Relaxed structures: Fm-3m MgSe(100) on I4/mmm Bi2O2Se(101)

7 cells of MgSe(100) on 4 of Bi2O2Se(101), with [01-3] along [13-1]; the film is strained by +0.5% and −4.7% in the plane and +1.5% along its normal. The learned potential PET-MAD placed the film on the substrate, for up to three pairs of terminations. DFT then relaxed up to 6 Å on each side of the interface, with the rest of the substrate held and the rest of the film rigid, and the same atoms of each slab alone.

The interface (48 Bi, 49 Mg, 48 O and 73 Se atoms), relaxed in r2SCAN+rVV10:
218
Lattice="-5.8267 6.4131 0 -9.7112 -6.4131 0 0 0 53.76" pbc="T T F"
Bi -9.727 -5.056 6.706
Bi -11.669 1.358 6.706
Bi -7.784 1.358 6.706
Bi -3.9 1.358 6.706
O -11.655 -3.82 6.882
O -7.77 -3.82 6.882
O -9.713 2.593 6.882
O -5.828 2.593 6.882
Se -13.59 -0.577 7.806
Se -9.706 -0.577 7.806
Se -5.821 -0.577 7.806
Se -1.937 -0.577 7.806
O -9.712 -4.182 8.685
O -11.654 2.232 8.685
O -7.77 2.232 8.685
O -3.885 2.232 8.685
Bi -11.656 -2.987 8.894
Bi -7.772 -2.987 8.894
Bi -9.714 3.426 8.894
Bi -5.829 3.426 8.894
Bi -9.712 -5.953 10.28
Bi -11.654 0.46 10.28
Bi -7.77 0.46 10.28
Bi -3.885 0.46 10.28
O -7.769 -4.659 10.565
O -9.711 1.754 10.565
O -5.827 1.754 10.565
O -1.942 1.754 10.565
Se -13.596 -1.707 11.486
Se -9.711 -1.707 11.486
Se -5.827 -1.707 11.486
Se -7.769 4.706 11.486
O -9.711 -5.208 12.412
O -11.653 1.205 12.412
O -7.769 1.205 12.412
O -3.884 1.205 12.412
Bi -11.653 -4.006 12.793
Bi -7.769 -4.006 12.793
Bi -9.711 2.407 12.793
Bi -5.827 2.407 12.793
Bi -11.653 -0.585 13.881
Bi -7.769 -0.585 13.881
Bi -3.884 -0.585 13.881
Bi -5.827 5.828 13.881
O -13.596 0.617 14.263
O -9.711 0.617 14.263
O -5.827 0.617 14.263
O -1.942 0.617 14.263
Se -9.711 -2.884 15.188
Se -5.827 -2.884 15.188
Se -7.769 3.529 15.188
Se -3.884 3.529 15.188
O -9.711 -6.385 16.114
O -11.653 0.029 16.114
O -7.769 0.029 16.114
O -3.884 0.029 16.114
Bi -13.596 1.231 16.496
Bi -9.711 1.231 16.496
Bi -5.827 1.231 16.496
Bi -1.942 1.231 16.496
Bi -11.653 -1.762 17.583
Bi -7.769 -1.762 17.583
Bi -3.884 -1.762 17.583
Bi -5.827 4.652 17.583
O -13.596 -0.56 17.965
O -9.711 -0.56 17.965
O -5.827 -0.56 17.965
O -1.942 -0.56 17.965
Se -9.711 -4.06 18.89
Se -11.653 2.353 18.89
Se -7.769 2.353 18.89
Se -3.884 2.353 18.89
O -11.653 -1.148 19.816
O -7.769 -1.148 19.816
O -3.884 -1.148 19.816
O -5.827 5.265 19.816
Bi -13.596 0.054 20.198
Bi -9.711 0.054 20.198
Bi -5.827 0.054 20.198
Bi -1.942 0.054 20.198
Bi -11.653 -2.938 21.285
Bi -7.769 -2.938 21.285
Bi -9.711 3.475 21.285
Bi -5.827 3.475 21.285
O -13.596 -1.736 21.667
O -9.711 -1.736 21.667
O -5.827 -1.736 21.667
O -7.769 4.677 21.667
Se -7.766 1.112 22.549
Se -9.747 -5.174 22.63
Se -11.654 1.147 22.56
Se -3.837 1.25 22.644
O -11.662 -2.312 23.47
O -7.802 -2.283 23.548
O -3.843 -2.331 23.54
O -5.809 4.123 23.483
Bi -13.661 -1.064 23.835
Bi -1.883 -1.128 23.83
Bi -9.691 -0.976 23.785
Bi -5.86 -1.045 23.839
Bi -11.687 -4.069 24.809
Bi -9.716 2.462 25.203
Bi -7.878 -3.952 25.257
O -5.837 -2.798 25.389
O -9.86 -2.798 25.47
Bi -5.789 2.331 25.518
O -7.683 3.608 25.471
O -3.776 3.61 25.467
Se -9.726 -6.341 26.23
Se -7.667 0.111 26.214
Se -11.605 0.128 26.317
Se -3.888 0.056 26.266
O -7.77 -3.12 27.237
O -9.703 3.29 27.221
Bi -5.923 -1.939 27.419
Bi -9.84 -1.807 27.448
Bi -13.534 -1.733 27.418
Bi -7.943 4.639 27.403
O -5.699 3.057 27.572
O -11.664 -2.86 28.043
Mg -5.609 2.417 29.446
Mg -11.663 -3.105 30.017
Se -6.831 0.171 30.239
Se -3.238 1.045 30.226
Se -9.277 -4.364 30.303
Se -5.713 -3.44 30.335
Se -10.449 -0.675 30.397
Se -7.931 3.852 30.388
Se -4.4 4.775 30.385
Mg -9.182 1.577 30.518
Mg -0.868 -0.193 30.61
Mg -12.812 0.673 30.552
Mg -8.077 -2.097 30.662
Mg -4.466 -1.16 30.683
Mg -3.266 1.187 33.048
Mg -9.363 -4.34 33.102
Se -11.678 -2.995 33.12
Mg -6.803 0.256 33.11
Mg -5.71 -3.461 33.168
Se -8.055 -2.055 33.231
Se -4.449 -1.168 33.239
Mg -10.464 -0.717 33.16
Se -0.878 -0.235 33.205
Se -12.819 0.673 33.187
Se -9.194 1.579 33.179
Se -5.579 2.495 33.22
Mg -7.867 3.837 33.186
Mg -4.32 4.737 33.161
Se -9.325 -4.369 35.944
Se -5.718 -3.453 35.944
Mg -11.684 -2.995 35.944
Mg -8.077 -2.079 35.944
Se -14.042 -1.62 35.944
Mg -4.47 -1.162 35.944
Se -10.435 -0.704 35.944
Mg -0.863 -0.246 35.944
Se -6.828 0.212 35.944
Mg -12.794 0.67 35.944
Se -3.221 1.128 35.944
Mg -9.187 1.586 35.944
Mg -5.58 2.502 35.944
Se -7.938 3.876 35.944
Mg -9.325 -4.369 38.71
Mg -5.718 -3.453 38.71
Se -11.684 -2.995 38.71
Se -8.077 -2.079 38.71
Mg -14.042 -1.62 38.71
Se -4.47 -1.162 38.71
Mg -10.435 -0.704 38.71
Se -0.863 -0.246 38.71
Mg -6.828 0.212 38.71
Se -12.794 0.67 38.71
Mg -3.221 1.128 38.71
Se -9.187 1.586 38.71
Se -5.58 2.502 38.71
Mg -7.938 3.876 38.71
Se -9.325 -4.369 41.476
Se -5.718 -3.453 41.476
Mg -11.684 -2.995 41.476
Mg -8.077 -2.079 41.476
Se -14.042 -1.62 41.476
Mg -4.47 -1.162 41.476
Se -10.435 -0.704 41.476
Mg -0.863 -0.246 41.476
Se -6.828 0.212 41.476
Mg -12.794 0.67 41.476
Se -3.221 1.128 41.476
Mg -9.187 1.586 41.476
Mg -5.58 2.502 41.476
Se -7.938 3.876 41.476
Se -11.684 -2.997 44.194
Se -8.077 -2.081 44.194
Se -4.47 -1.165 44.194
Se -0.863 -0.248 44.194
Se -12.794 0.668 44.194
Se -9.187 1.584 44.194
Se -5.58 2.5 44.194
Mg -9.325 -4.371 44.317
Mg -5.718 -3.455 44.317
Mg -14.042 -1.622 44.317
Mg -10.435 -0.706 44.317
Mg -6.828 0.21 44.317
Mg -3.221 1.126 44.317
Mg -7.938 3.875 44.317
Mg -11.679 -3.003 46.848
Mg -8.072 -2.087 46.848
Mg -4.465 -1.171 46.848
Mg -0.858 -0.255 46.848
Mg -12.789 0.662 46.848
Mg -9.182 1.578 46.848
Mg -5.575 2.494 46.848
Se -9.319 -4.379 47.081
Se -5.712 -3.463 47.081
Se -14.035 -1.631 47.081
Se -10.428 -0.714 47.081
Se -6.821 0.202 47.081
Se -3.214 1.118 47.081
Se -7.931 3.866 47.081

The strained slab of Fm-3m MgSe(100) alone (49 Mg and 49 Se atoms), relaxed in r2SCAN+rVV10:
98
Lattice="-5.8267 6.4131 0 -9.7112 -6.4131 0 0 0 30.24" pbc="T T F"
Se -9.321 -4.364 6.728
Se -5.714 -3.448 6.728
Se -14.037 -1.616 6.728
Se -10.431 -0.699 6.728
Se -6.824 0.217 6.728
Se -3.216 1.133 6.728
Se -7.933 3.881 6.728
Mg -11.68 -2.99 6.983
Mg -8.073 -2.073 6.983
Mg -4.466 -1.157 6.983
Mg -0.858 -0.241 6.983
Mg -12.79 0.675 6.983
Mg -9.183 1.591 6.983
Mg -5.575 2.507 6.983
Mg -9.321 -4.364 9.515
Mg -5.714 -3.447 9.515
Mg -14.038 -1.615 9.515
Mg -10.431 -0.699 9.515
Mg -6.823 0.217 9.515
Mg -3.216 1.133 9.515
Mg -7.933 3.882 9.515
Se -11.679 -2.989 9.62
Se -8.072 -2.073 9.62
Se -4.465 -1.157 9.62
Se -0.858 -0.241 9.62
Se -12.789 0.675 9.62
Se -9.182 1.592 9.62
Se -5.575 2.508 9.62
Se -9.321 -4.362 12.355
Se -5.714 -3.446 12.355
Mg -11.679 -2.988 12.355
Mg -8.072 -2.072 12.355
Se -14.037 -1.614 12.355
Mg -4.465 -1.156 12.355
Se -10.43 -0.698 12.355
Mg -0.858 -0.24 12.355
Se -6.823 0.218 12.355
Mg -12.789 0.677 12.355
Se -3.216 1.135 12.355
Mg -9.182 1.593 12.355
Mg -5.575 2.509 12.355
Se -7.933 3.883 12.355
Mg -9.321 -4.362 15.122
Mg -5.714 -3.446 15.122
Se -11.679 -2.988 15.122
Se -8.072 -2.072 15.122
Mg -14.037 -1.614 15.122
Se -4.465 -1.156 15.122
Mg -10.43 -0.698 15.122
Se -0.858 -0.24 15.122
Mg -6.823 0.218 15.122
Se -12.789 0.677 15.122
Mg -3.216 1.135 15.122
Se -9.182 1.593 15.122
Se -5.575 2.509 15.122
Mg -7.933 3.883 15.122
Se -9.321 -4.362 17.888
Se -5.714 -3.446 17.888
Mg -11.679 -2.988 17.888
Mg -8.072 -2.072 17.888
Se -14.037 -1.614 17.888
Mg -4.465 -1.156 17.888
Se -10.43 -0.698 17.888
Mg -0.858 -0.24 17.888
Se -6.823 0.218 17.888
Mg -12.789 0.677 17.888
Se -3.216 1.135 17.888
Mg -9.182 1.593 17.888
Mg -5.575 2.509 17.888
Se -7.933 3.883 17.888
Se -11.679 -2.99 20.606
Se -8.072 -2.074 20.606
Se -4.465 -1.158 20.606
Se -0.858 -0.242 20.606
Se -12.789 0.674 20.606
Se -9.182 1.59 20.606
Se -5.575 2.507 20.606
Mg -9.32 -4.364 20.729
Mg -5.713 -3.448 20.729
Mg -14.037 -1.616 20.729
Mg -10.43 -0.7 20.729
Mg -6.823 0.217 20.729
Mg -3.216 1.133 20.729
Mg -7.933 3.881 20.729
Mg -11.674 -2.996 23.259
Mg -8.067 -2.08 23.259
Mg -4.46 -1.164 23.259
Mg -0.853 -0.248 23.259
Mg -12.784 0.668 23.259
Mg -9.177 1.584 23.259
Mg -5.57 2.501 23.259
Se -9.314 -4.372 23.492
Se -5.707 -3.456 23.492
Se -14.031 -1.624 23.492
Se -10.424 -0.708 23.492
Se -6.817 0.208 23.492
Se -3.21 1.125 23.492
Se -7.926 3.873 23.492
